Relaxed crystal structures

LaIn3S6 (P21/m), relaxed in r2SCAN+rVV10:
{"group": "P2_1/m", "cell": {"a": 11.005, "b": 3.907, "c": 11.275, "beta": 113.08}, "sites": [["La", "2e", 0.2097, 0.25, 0.0593], ["In", "2e", 0.333, 0.25, 0.4495], ["In", "2e", 0.6014, 0.25, 0.1709], ["In", "2e", 0.9815, 0.25, 0.7014], ["S", "2e", 0.1034, 0.25, 0.4541], ["S", "2e", 0.2386, 0.25, 0.7918], ["S", "2e", 0.5572, 0.25, 0.3914], ["S", "2e", 0.5803, 0.25, 0.9245], ["S", "2e", 0.7553, 0.25, 0.73], ["S", "2e", 0.9639, 0.25, 0.1084]]}

Bi3SiS6 (Cmc21), relaxed in r2SCAN+rVV10:
{"group": "Cmc2_1", "cell": {"a": 10.845, "b": 13.661, "c": 6.671}, "sites": [["Bi", "4a", 0, 0.0974, 0], ["Bi", "8b", 0.1875, 0.3986, 0.0616], ["Si", "4a", 0, 0.3041, 0.6178], ["S", "4a", 0, 0.2829, 0.3063], ["S", "4a", 0, 0.4528, 0.7253], ["S", "8b", 0.1602, 0.2424, 0.7597], ["S", "8b", 0.1607, 0.0199, 0.2893]]}

Ac3InS6 (Cmc21), relaxed in r2SCAN+rVV10:
{"group": "Cmc2_1", "cell": {"a": 11.523, "b": 14.414, "c": 7.018}, "sites": [["In", "4a", 0, 0.1949, 0], ["Ac", "4a", 0, 0.3965, 0.3944], ["Ac", "8b", 0.1875, 0.1019, 0.4586], ["S", "4a", 0, 0.0361, 0.1463], ["S", "4a", 0, 0.2179, 0.6548], ["S", "8b", 0.1601, 0.4794, 0.6769], ["S", "8b", 0.165, 0.2633, 0.1772]]}

Y3GaS6 (Cmc21), relaxed in r2SCAN+rVV10:
{"group": "Cmc2_1", "cell": {"a": 10.659, "b": 13.214, "c": 6.428}, "sites": [["Y", "4a", 0, 0.0983, 0], ["Y", "8b", 0.1846, 0.4006, 0.0897], ["Ga", "4a", 0, 0.2991, 0.6261], ["S", "4a", 0, 0.2822, 0.2766], ["S", "4a", 0, 0.4594, 0.7707], ["S", "8b", 0.1626, 0.031, 0.2937], ["S", "8b", 0.1655, 0.2332, 0.8043]]}

Y3AlS6 (Cmc21), relaxed in r2SCAN+rVV10:
{"group": "Cmc2_1", "cell": {"a": 10.656, "b": 13.208, "c": 6.419}, "sites": [["Y", "4a", 0, 0.0987, 0], ["Y", "8b", 0.1843, 0.4001, 0.0881], ["Al", "4a", 0, 0.2991, 0.6275], ["S", "4a", 0, 0.2826, 0.2797], ["S", "4a", 0, 0.458, 0.7663], ["S", "8b", 0.1628, 0.0305, 0.2932], ["S", "8b", 0.1642, 0.2334, 0.8002]]}

La3SnS6 (Cmc21), relaxed in r2SCAN+rVV10:
{"group": "Cmc2_1", "cell": {"a": 11.147, "b": 13.753, "c": 6.921}, "sites": [["La", "4a", 0, 0.1007, 0], ["La", "8b", 0.1879, 0.3964, 0.0921], ["Sn", "4a", 0, 0.3336, 0.6041], ["S", "4a", 0, 0.2689, 0.2576], ["S", "4a", 0, 0.4905, 0.8484], ["S", "8b", 0.1602, 0.2438, 0.7861], ["S", "8b", 0.1627, 0.0256, 0.295]]}
